Relaxed structures from a DFT study of these cases:
- an In vacancy with added 2 H near the interface of amorphous HfO2 on amorphous In3GaZn2O8
- an In vacancy near the interface of amorphous HfO2 on amorphous In3GaZn2O8

They can include metastable forms and reference structures, such as a clean host or a free molecule. Learned potentials proposed many of the starting structures, and made any amorphous part.

A periodic cell (Ga10H2Hf40In29O160Zn20, charge +1), relaxed in HSE06:
261
Lattice="11 0 0 0 11 0 0 0 26.6804" pbc="T T T"
In 1.702 9.232 0.235
O 4.332 5.81 0.331
O 5.033 0.021 0.501
Ga 0.809 4.072 0.75
O 3.46 8.297 0.718
O 10.488 5.396 0.94
In 9.638 1.808 0.954
Zn 5.059 1.849 1.1
O 0.399 7.786 1.124
O 7.034 5.323 1.428
Zn 6.888 7.393 1.395
O 7.384 9.689 1.474
O 8.838 7.364 1.575
In 1.908 0.947 1.838
In 9.565 9.408 1.781
O 0.654 10.24 1.845
O 0.586 2.577 1.915
O 1.925 5.077 1.948
In 4.851 9.522 1.932
In 3.631 6.551 2.104
Zn 7.197 0.427 2.323
Zn 5.853 4.108 2.282
O 3.548 2.138 2.426
In 8.876 5.277 2.378
Ga 0.704 6.452 2.403
O 9.208 0.413 2.493
O 6.429 2.281 2.519
O 9.157 3.222 2.816
O 5.371 7.633 2.751
O 3.083 10.417 2.863
Zn 2.997 3.821 3.204
O 2.082 7.367 3.285
O 4.599 5.026 3.396
In 1.461 9.278 3.59
O 5.717 10.703 3.563
O 10.469 5.982 3.674
Zn 4.139 0.831 3.851
O 10.206 9.1 3.877
Zn 7.709 2.484 3.991
In 10.962 3.335 4.031
O 7.883 5.627 4.298
O 0.55 1.286 4.377
In 9.872 0.089 4.554
In 5.786 6.533 4.593
O 1.834 3.964 4.701
In 9.225 7.399 4.702
O 7.959 0.704 4.948
O 7.253 8.084 4.917
In 6.554 9.922 5.309
O 3.409 1.243 5.542
O 3.828 6.864 5.597
O 1.808 9.462 5.625
O 7.025 3.116 5.746
O 9.733 3.678 5.687
Ga 8.057 4.668 5.921
In 1.477 0.943 6.237
In 2.61 5.202 6.15
Ga 3.253 8.451 6.292
O 6.281 5.531 6.386
O 4.671 9.659 6.387
O 9.936 7.837 6.603
O 10.601 10.901 6.591
In 7.583 1.409 6.947
Zn 5.473 3.612 6.936
Ga 4.2 0.372 6.964
Zn 0.414 9.04 7.054
O 7.352 10.35 7.17
O 0.925 5.416 7.286
O 5.517 1.532 7.395
O 3.786 4.255 7.537
In 10.543 3.905 7.64
O 8.724 5.268 7.609
O 0.795 2.187 7.88
O 2.397 8.062 7.885
O 2.7 0.292 8.031
Zn 6.188 6.4 8.008
Ga 9.128 7.035 8.004
O 8.976 2.248 8.201
In 10.311 0.534 8.578
Zn 1.419 6.521 8.774
O 7.535 7.674 8.752
O 6.215 3.711 8.956
O 0.493 9.718 8.994
In 6.898 9.767 9.082
Zn 2.15 2.21 9.224
Zn 5.559 1.79 9.381
O 10.471 7.082 9.358
In 2.666 9.582 9.361
In 4.259 4.605 9.618
In 8.106 3.651 9.678
O 5.321 6.39 9.658
O 4.741 9.966 9.75
O 8.986 10.075 9.696
O 7.048 0.776 9.778
O 10.143 4.282 9.782
O 3.904 2.452 9.936
O 2.453 5.548 10.099
Ga 10.293 8.862 10.228
O 10.502 1.157 10.537
H 2.517 7.16 10.621
O 2.017 8 10.748
Ga 9.814 5.96 10.827
In 6.83 7.014 10.954
O 8.034 5.306 11.123
In 8.521 0.677 11.198
O 1.684 2.83 11.169
O 2.488 10.877 11.196
O 9.063 7.698 11.328
O 6.592 9.134 11.286
O 8.519 2.749 11.621
In 10.656 3.032 11.607
Ga 5.017 10.212 11.614
Zn 0.693 0.326 11.908
O 10.95 9.496 11.95
H 7.244 9.575 11.918
In 3.641 2.066 12.018
O 4.076 4.178 12.026
In 2.06 4.844 12.011
O 10.906 5.25 12.144
O 3.139 9.967 12.125
O 5.431 0.943 12.252
O 5.558 6.79 12.607
In 1.532 8.287 12.8
O 8.022 10.538 12.835
Zn 8.098 4.219 12.906
In 9.283 8.745 13.149
O 10.8 1.487 13.167
Ga 5.04 5.174 13.22
O 2.294 6.423 13.451
O 2.694 1.172 13.614
O 5.225 9.838 13.63
O 6.405 4.048 13.711
O 1.249 3.888 13.855
O 10.813 7.524 13.87
Zn 5.935 8.034 14.036
Hf 6.364 0.408 14.219
O 7.822 7.906 14.231
Zn 3.358 10.427 14.316
O 9.306 4.621 14.357
Hf 0.143 5.611 14.381
Hf 1.232 2.068 14.698
O 2.319 8.747 14.714
Zn 9.864 0.739 14.814
O 4.389 5.302 14.969
O 5.236 1.918 15.068
O 8.104 0.43 15.294
O 0.56 10.931 15.347
Hf 3.154 6.944 15.401
Zn 8.373 6.748 15.589
O 10.475 2.452 15.691
Hf 5.875 3.898 15.714
O 4.916 7.964 15.691
O 1.565 5.795 15.959
O 2.485 2.437 16.237
O 10.081 5.969 16.228
O 5.897 10.774 16.172
O 7.543 2.787 16.31
O 7.042 5.425 16.335
O 3.144 10.762 16.282
Hf 9.278 3.909 16.4
Hf 1.423 9.727 16.675
Hf 4.37 1.252 16.844
O 7.64 7.914 17.094
Hf 5.819 8.933 17.21
Hf 7.798 0.915 17.276
O 4.766 3.387 17.304
O 2.504 7.835 17.3
O 10.814 8.3 17.379
O 0.113 4.113 17.626
O 9.484 10.687 17.617
Hf 0.658 6.434 17.699
Hf 1.983 3.337 17.924
O 8.638 4.654 18.197
O 5.973 1.279 18.31
O 9.221 2.057 18.262
Hf 7.1 6.027 18.328
Hf 9.049 8.818 18.333
O 5.31 7.39 18.43
O 4.506 9.9 18.523
O 7.239 10.036 18.509
O 1.306 10.679 18.457
O 3.379 1.935 18.671
O 2.189 5.174 18.755
O 0.897 2.125 19.123
Hf 10.483 0.562 19.217
O 5.987 4.83 19.32
Hf 5.259 3.016 19.434
Hf 10.028 3.669 19.437
Hf 3.626 8.147 19.393
O 10.684 5.879 19.52
O 8.359 7.188 19.491
O 1.496 7.715 19.748
O 10.02 9.508 19.982
Hf 5.907 10.71 20.023
Hf 2.508 0.688 20.068
O 6.825 2.453 20.515
O 4.519 1.041 20.71
O 9.834 1.933 20.7
O 8.704 4.508 20.728
Hf 1.525 5.78 20.66
O 3.619 6.584 20.684
O 2.719 9.716 20.731
O 5.08 9.042 20.903
O 0.651 0.19 20.986
O 0.476 3.99 21.032
Hf 9.298 6.347 21.14
O 4.315 3.7 21.155
Hf 0.712 9.084 21.186
O 7.328 10.651 21.378
O 2.308 1.932 21.701
O 0.104 6.982 21.892
Hf 7.476 3.502 22.001
Hf 0.323 2.144 22.062
O 8.041 7.617 22.095
Hf 4.391 5.494 22.241
O 6.407 5.224 22.393
Hf 4.155 2.158 22.643
O 2.252 5.626 22.554
Hf 3.903 9.14 22.58
Hf 8.211 9.53 22.656
O 1.962 8.559 22.814
O 10.227 9.413 22.786
O 4.205 0.038 23.106
O 8.851 5.37 23.08
O 6.192 2.367 23.262
O 8.894 2.623 23.267
O 4.801 7.381 23.277
O 0.604 0.679 23.708
O 4.045 4.052 23.653
O 0.42 3.252 23.808
Hf 7.258 6.601 23.794
Hf 1.34 6.87 23.823
O 8.621 10.916 24.241
O 7.282 8.658 24.262
Hf 9.716 4.216 24.54
O 3.214 1.833 24.556
Hf 7.549 1.703 24.657
Hf 10.513 10.26 24.676
O 3.731 9.206 24.837
O 6.137 0.207 24.928
O 10.927 5.914 24.92
O 5.752 5.817 25.003
O 2.804 6.312 25.051
Hf 4.125 0.119 25.236
Hf 1.167 1.919 25.237
O 0.573 8.509 25.233
O 8.031 3.511 25.468
O 8.402 6.26 25.489
Hf 3.842 4.362 25.62
Hf 4.485 7.407 25.581
Hf 7.29 9.91 26.068
O 10.845 0.593 26.173
O 10.585 3.135 26.208
O 9.291 9.163 26.224
O 2.158 3.512 26.287
Zn 6.795 4.728 26.285
Hf 10.016 7.114 26.369
O 2.369 0.286 26.471
O 5.254 3.267 26.516
O 7.955 0.97 26.617
O 6.033 8.322 26.551

A periodic cell (Ga10H2Hf40In29O160Zn20, net moment 1 μB), relaxed in HSE06:
261
Lattice="11 0 0 0 11 0 0 0 26.6804" pbc="T T T"
O 4.334 5.777 0.322
In 1.706 9.232 0.26
O 5.031 0.025 0.53
O 3.466 8.283 0.717
Ga 0.819 4.064 0.753
O 10.497 5.385 0.923
In 9.634 1.811 0.959
Zn 5.05 1.881 1.101
O 0.397 7.777 1.118
O 7.021 5.304 1.424
Zn 6.892 7.39 1.413
O 7.417 9.66 1.465
O 8.846 7.348 1.572
In 9.594 9.393 1.793
In 1.895 0.932 1.911
O 0.588 2.576 1.916
O 0.682 10.208 1.894
O 1.928 5.057 1.962
In 4.838 9.514 1.954
In 3.646 6.524 2.098
Zn 7.198 0.415 2.264
O 3.545 2.143 2.426
Zn 5.919 4.125 2.423
In 8.883 5.261 2.351
Ga 0.716 6.448 2.398
O 9.216 0.405 2.492
O 6.428 2.28 2.516
O 9.152 3.2 2.787
O 5.368 7.623 2.754
O 3.093 10.402 2.923
Zn 3.004 3.81 3.254
O 2.101 7.352 3.261
O 4.587 5.029 3.427
O 5.754 10.707 3.539
O 10.479 5.965 3.659
In 1.504 9.244 3.683
Zn 4.191 0.841 3.84
O 10.23 9.094 3.887
Zn 7.736 2.414 3.983
In 10.973 3.348 4.009
O 7.88 5.622 4.238
O 0.616 1.283 4.334
In 9.912 0.106 4.537
In 5.744 6.565 4.646
O 1.831 3.96 4.745
In 9.21 7.38 4.669
O 7.249 8.085 4.887
O 7.984 0.661 4.972
In 6.598 9.931 5.311
O 3.439 1.32 5.499
O 3.804 6.889 5.647
O 7.035 3.069 5.704
O 9.773 3.673 5.655
O 1.804 9.268 5.735
Ga 8.061 4.632 5.841
In 2.575 5.239 6.191
In 1.498 1.131 6.258
O 6.28 5.471 6.322
O 4.697 9.709 6.303
Ga 3.322 8.453 6.474
O 10.628 0.006 6.555
O 9.866 7.918 6.552
Ga 4.22 0.405 6.9
Zn 5.463 3.587 6.918
In 7.583 1.414 6.981
Zn 0.292 9.152 6.988
O 7.351 10.355 7.217
O 5.52 1.564 7.434
O 0.937 5.516 7.38
O 3.78 4.257 7.504
O 8.748 5.304 7.461
In 10.533 3.954 7.678
O 2.698 0.26 7.901
O 0.825 2.232 7.943
Ga 9.136 7.03 7.94
O 9.04 2.301 8.093
Zn 6.451 5.999 8.13
O 2.849 8.066 8.223
In 10.307 0.586 8.576
O 7.53 7.546 8.753
O 6.265 4.118 8.875
Zn 1.473 6.651 8.891
O 0.474 9.703 8.9
In 6.981 9.644 9.09
O 10.411 7.033 9.288
Zn 5.367 1.291 9.449
Zn 2.117 1.891 9.394
H 4.473 7.119 9.456
In 2.673 9.729 9.494
In 4.184 4.505 9.579
O 5.186 6.49 9.639
O 4.911 10.339 9.632
O 7.237 1.264 9.744
O 8.992 10.081 9.69
In 7.976 3.377 9.771
O 9.989 4.245 9.789
O 3.954 2.453 9.895
O 2.511 5.637 10.145
Ga 10.342 8.81 10.194
O 10.422 1.195 10.528
O 1.386 7.968 10.727
O 2.365 0.343 10.763
Ga 9.751 5.911 10.78
In 6.878 7.079 11.047
O 7.94 5.31 11.147
O 6.641 9.116 11.139
In 8.497 0.62 11.249
O 1.658 2.938 11.201
O 9.111 7.684 11.301
In 10.629 3.04 11.623
Ga 5.144 10.113 11.602
O 3.603 8.984 11.742
Zn 0.767 0.356 11.816
O 8.525 2.736 11.775
In 3.566 1.954 11.948
H 4.006 8.103 11.862
O 10.934 9.566 11.933
O 4.046 4.123 12.039
In 2.045 4.877 12.006
O 10.86 5.252 12.139
O 5.422 0.877 12.221
O 5.397 6.823 12.562
In 1.444 8.284 12.828
Zn 8.081 4.265 12.92
O 8.144 10.687 13.016
O 10.845 1.452 13.145
In 9.178 8.784 13.082
Ga 4.985 5.162 13.201
O 2.235 6.434 13.469
O 2.658 1.001 13.574
O 6.389 4.119 13.738
O 5.257 9.861 13.697
O 1.219 3.886 13.888
O 10.723 7.557 13.883
Zn 5.895 8.023 14.034
O 7.767 7.773 14.113
Hf 6.397 0.423 14.229
O 9.283 4.64 14.388
Hf 0.115 5.628 14.364
Zn 3.423 10.375 14.377
Zn 9.817 0.711 14.715
Hf 1.211 2.035 14.664
O 2.3 8.765 14.699
O 4.353 5.316 14.967
O 5.242 1.935 15.067
O 8.099 0.431 15.393
Hf 3.13 6.946 15.399
O 0.512 10.925 15.386
Zn 8.362 6.741 15.562
O 10.461 2.43 15.658
Hf 5.859 3.919 15.72
O 4.891 7.976 15.699
O 1.546 5.804 15.955
O 2.477 2.404 16.217
O 10.072 5.979 16.24
O 5.876 10.788 16.19
O 7.528 2.816 16.336
O 6.997 5.46 16.348
O 3.135 10.75 16.317
Hf 9.294 3.896 16.392
Hf 1.396 9.742 16.682
Hf 4.363 1.258 16.834
O 7.647 7.943 17.068
Hf 5.816 8.944 17.208
Hf 7.796 0.936 17.315
O 4.725 3.401 17.305
O 2.491 7.828 17.303
O 10.807 8.307 17.395
O 0.115 4.104 17.616
Hf 0.647 6.435 17.688
O 9.477 10.697 17.667
Hf 1.99 3.329 17.899
O 8.643 4.663 18.19
O 5.953 1.289 18.321
O 9.234 2.075 18.271
Hf 7.1 6.028 18.324
Hf 9.043 8.824 18.341
O 5.316 7.398 18.434
O 4.504 9.895 18.541
O 7.227 10.039 18.527
O 1.296 10.682 18.48
O 3.37 1.93 18.672
O 2.182 5.163 18.751
O 0.897 2.136 19.128
Hf 10.484 0.57 19.236
O 5.988 4.827 19.313
Hf 5.247 3.019 19.433
Hf 10.034 3.679 19.433
Hf 3.625 8.148 19.392
O 10.684 5.877 19.521
O 8.357 7.193 19.492
O 1.499 7.717 19.76
O 10.017 9.501 20.003
Hf 5.898 10.707 20.032
Hf 2.502 0.69 20.072
O 6.816 2.451 20.518
O 4.51 1.04 20.72
O 9.83 1.943 20.714
O 8.697 4.51 20.723
Hf 1.527 5.778 20.653
O 3.626 6.575 20.673
O 2.719 9.719 20.739
O 5.079 9.039 20.918
O 0.648 0.194 21.003
O 0.471 3.996 21.045
Hf 9.299 6.346 21.137
O 4.308 3.698 21.151
Hf 0.711 9.083 21.191
O 7.322 10.648 21.391
O 2.304 1.935 21.709
O 0.103 6.982 21.894
Hf 7.482 3.493 22.002
Hf 0.323 2.151 22.073
O 8.043 7.611 22.1
Hf 4.391 5.493 22.233
O 6.408 5.214 22.393
O 2.257 5.633 22.547
Hf 4.152 2.151 22.646
Hf 3.903 9.144 22.591
Hf 8.211 9.525 22.662
O 1.962 8.563 22.822
O 10.225 9.408 22.798
O 4.206 0.039 23.12
O 8.852 5.357 23.079
O 6.19 2.361 23.266
O 8.885 2.617 23.285
O 4.795 7.377 23.28
O 4.034 4.047 23.639
O 0.598 0.676 23.722
O 0.418 3.247 23.82
Hf 7.264 6.586 23.799
Hf 1.342 6.87 23.821
O 7.285 8.646 24.264
O 8.614 10.91 24.255
O 3.204 1.826 24.561
Hf 9.712 4.211 24.551
Hf 7.533 1.702 24.675
Hf 10.512 10.251 24.686
O 3.742 9.207 24.848
O 6.134 0.193 24.945
O 10.93 5.91 24.912
O 5.755 5.806 25
O 2.804 6.31 25.048
O 0.585 8.507 25.24
Hf 4.125 0.12 25.26
Hf 1.165 1.904 25.255
O 8.034 3.504 25.491
O 8.412 6.247 25.483
Hf 3.84 4.341 25.603
Hf 4.487 7.395 25.581
Hf 7.297 9.889 26.068
O 10.844 0.574 26.193
O 10.587 3.121 26.212
O 9.299 9.149 26.219
O 2.157 3.509 26.283
Zn 6.755 4.689 26.299
O 5.258 3.197 26.412
Hf 10.022 7.108 26.363
O 2.371 0.287 26.502
O 7.946 0.961 26.639
O 6.038 8.306 26.551

A periodic cell (Ga10H2Hf40In29O160Zn20, charge -1), relaxed in HSE06:
261
Lattice="11 0 0 0 11 0 0 0 26.6804" pbc="T T T"
O 4.335 5.781 0.316
In 1.708 9.242 0.262
O 5.035 0.023 0.527
Ga 0.822 4.07 0.75
O 3.468 8.287 0.711
O 10.497 5.388 0.913
In 9.631 1.817 0.956
Zn 5.051 1.878 1.112
O 0.397 7.781 1.11
O 7.028 5.303 1.421
Zn 6.892 7.391 1.414
O 7.419 9.666 1.464
O 8.846 7.351 1.56
In 9.598 9.391 1.791
In 1.889 0.938 1.943
O 0.59 2.583 1.908
O 0.686 10.209 1.896
O 1.931 5.063 1.956
In 4.837 9.518 1.958
In 3.65 6.523 2.094
Zn 7.203 0.405 2.302
O 3.551 2.143 2.444
Zn 5.933 4.124 2.429
In 8.89 5.264 2.351
Ga 0.722 6.455 2.394
O 9.223 0.407 2.482
O 6.443 2.28 2.509
O 5.367 7.623 2.745
O 9.164 3.202 2.782
O 3.095 10.401 2.927
O 2.107 7.361 3.248
Zn 3.016 3.817 3.271
O 4.598 5.032 3.418
O 5.752 10.702 3.547
O 10.481 5.979 3.649
In 1.507 9.245 3.695
Zn 4.187 0.829 3.867
O 10.232 9.094 3.879
Zn 7.751 2.423 3.982
In 10.991 3.344 4.016
O 7.888 5.618 4.232
O 0.65 1.275 4.311
In 9.922 0.116 4.525
O 1.833 3.995 4.743
In 5.736 6.57 4.654
In 9.204 7.382 4.67
O 7.243 8.091 4.857
O 7.984 0.659 4.951
In 6.602 9.929 5.331
O 3.445 1.302 5.526
O 3.802 6.896 5.644
O 7.056 3.067 5.698
O 9.791 3.677 5.654
O 1.81 9.269 5.741
Ga 8.078 4.635 5.844
In 2.564 5.257 6.231
In 1.504 1.102 6.278
O 6.295 5.473 6.314
O 4.705 9.707 6.303
O 10.617 0.023 6.521
O 9.852 7.918 6.544
Ga 3.329 8.454 6.5
Ga 4.222 0.388 6.943
Zn 5.482 3.566 6.892
In 7.603 1.403 6.977
Zn 0.275 9.154 6.97
O 7.396 10.343 7.219
O 5.544 1.545 7.428
O 0.952 5.54 7.434
O 3.801 4.219 7.461
O 8.759 5.307 7.455
In 10.561 3.968 7.694
O 2.699 0.235 7.93
O 0.836 2.227 7.943
Ga 9.143 7.036 7.953
O 9.055 2.298 8.081
Zn 6.463 5.986 8.129
O 2.888 8.049 8.237
In 10.302 0.574 8.579
O 6.284 4.09 8.85
O 7.527 7.545 8.75
O 0.453 9.752 8.828
Zn 1.493 6.686 9.029
In 7.032 9.653 9.116
O 10.393 7.005 9.293
Zn 2.125 1.841 9.401
H 4.49 7.089 9.442
Zn 5.397 1.271 9.46
In 4.201 4.455 9.539
O 5.202 6.461 9.636
In 2.586 9.651 9.565
O 4.959 10.33 9.623
O 7.272 1.235 9.744
O 9.037 10.055 9.738
In 7.989 3.355 9.769
O 9.991 4.232 9.789
O 3.969 2.415 9.893
O 2.548 5.514 10.114
Ga 10.484 8.799 10.266
O 10.447 1.208 10.526
O 1.279 8.103 10.665
O 2.36 0.318 10.79
Ga 9.754 5.914 10.781
In 6.897 7.071 11.028
O 7.942 5.292 11.139
O 1.67 2.905 11.225
O 6.661 9.101 11.169
In 8.547 0.596 11.261
O 9.129 7.667 11.329
In 10.636 3.048 11.603
Ga 5.149 10.1 11.573
O 3.622 8.958 11.704
O 8.528 2.725 11.77
H 4.013 8.073 11.824
Zn 0.769 0.369 11.862
In 3.559 1.937 11.951
In 2.073 4.862 11.993
O 4.059 4.079 12.077
O 10.87 5.233 12.133
O 10.803 9.686 12.096
O 5.403 0.864 12.223
O 5.425 6.801 12.561
In 1.379 8.278 12.736
Zn 8.086 4.249 12.908
O 8.065 10.727 13.028
In 9.146 8.803 13.091
O 10.821 1.501 13.163
Ga 4.998 5.147 13.199
O 2.228 6.445 13.44
O 2.634 0.995 13.585
O 5.228 9.856 13.699
O 6.406 4.117 13.756
O 1.242 3.896 13.899
O 10.704 7.525 13.871
Zn 5.877 8.023 14.017
Hf 6.381 0.414 14.206
O 7.752 7.841 14.176
Hf 0.113 5.626 14.346
O 9.271 4.652 14.389
Zn 3.391 10.354 14.353
Zn 9.8 0.733 14.708
Hf 1.202 2.051 14.66
O 2.251 8.764 14.665
O 4.352 5.324 14.962
O 5.235 1.944 15.074
O 8.088 0.444 15.399
Hf 3.108 6.957 15.358
O 0.49 10.95 15.406
Zn 8.368 6.743 15.558
O 10.456 2.45 15.672
Hf 5.849 3.924 15.721
O 4.868 7.98 15.692
O 1.544 5.812 15.948
O 2.473 2.402 16.223
O 10.069 5.98 16.245
O 5.869 10.789 16.195
O 3.128 10.743 16.308
O 7.519 2.828 16.355
Hf 9.286 3.909 16.389
O 6.997 5.464 16.35
Hf 1.385 9.748 16.662
Hf 4.353 1.256 16.822
O 7.636 7.938 17.082
Hf 5.806 8.943 17.192
Hf 7.785 0.941 17.31
O 4.711 3.408 17.312
O 2.479 7.833 17.299
O 10.794 8.31 17.395
O 0.115 4.113 17.622
Hf 0.644 6.441 17.676
O 9.466 10.698 17.672
Hf 1.99 3.333 17.897
O 8.64 4.668 18.197
O 5.941 1.291 18.321
O 9.231 2.075 18.278
Hf 7.095 6.032 18.321
Hf 9.033 8.826 18.341
O 5.304 7.399 18.43
O 4.495 9.894 18.538
O 7.218 10.04 18.527
O 1.289 10.681 18.478
O 3.364 1.932 18.673
O 2.181 5.169 18.753
O 0.894 2.139 19.127
Hf 10.48 0.572 19.23
O 5.983 4.83 19.315
Hf 5.24 3.021 19.424
Hf 10.032 3.679 19.429
Hf 3.612 8.148 19.37
O 10.682 5.882 19.523
O 8.351 7.194 19.497
O 1.49 7.721 19.759
O 10.009 9.501 20.007
Hf 5.893 10.707 20.024
Hf 2.496 0.689 20.065
O 6.811 2.456 20.516
Hf 1.523 5.781 20.647
O 4.506 1.041 20.718
O 9.828 1.944 20.717
O 8.7 4.51 20.728
O 3.62 6.584 20.671
O 2.716 9.72 20.735
O 5.079 9.043 20.916
O 0.645 0.196 21.002
O 0.471 3.998 21.045
O 4.302 3.701 21.148
Hf 9.298 6.347 21.133
Hf 0.708 9.086 21.186
O 7.316 10.652 21.389
O 2.302 1.935 21.706
O 0.099 6.986 21.897
Hf 7.477 3.497 21.997
Hf 0.322 2.154 22.07
O 8.042 7.614 22.099
Hf 4.387 5.496 22.224
O 6.404 5.219 22.388
O 2.255 5.636 22.544
Hf 4.149 2.151 22.64
Hf 3.902 9.147 22.581
Hf 8.21 9.529 22.656
O 1.961 8.567 22.819
O 10.224 9.411 22.797
O 4.202 0.041 23.118
O 8.848 5.361 23.079
O 6.186 2.365 23.263
O 8.882 2.622 23.282
O 4.794 7.38 23.278
O 4.033 4.051 23.634
O 0.599 0.679 23.722
O 0.415 3.248 23.819
Hf 7.261 6.592 23.796
Hf 1.341 6.875 23.816
O 8.613 10.916 24.246
O 7.283 8.652 24.26
Hf 9.71 4.214 24.547
O 3.202 1.829 24.556
Hf 7.532 1.705 24.67
Hf 10.51 10.253 24.684
O 3.742 9.212 24.846
O 6.132 0.198 24.942
O 10.928 5.915 24.905
O 5.754 5.806 24.996
O 2.804 6.314 25.044
O 0.586 8.513 25.238
Hf 4.122 0.124 25.26
Hf 1.164 1.904 25.258
O 8.031 3.509 25.486
O 8.41 6.253 25.479
Hf 3.841 4.344 25.598
Hf 4.486 7.401 25.578
Hf 7.295 9.896 26.07
O 10.843 0.574 26.192
O 10.585 3.123 26.208
O 9.297 9.153 26.214
O 2.154 3.518 26.273
Zn 6.751 4.69 26.299
O 5.252 3.195 26.415
Hf 10.02 7.112 26.358
O 2.373 0.298 26.508
O 6.042 8.306 26.546
O 7.951 0.964 26.625
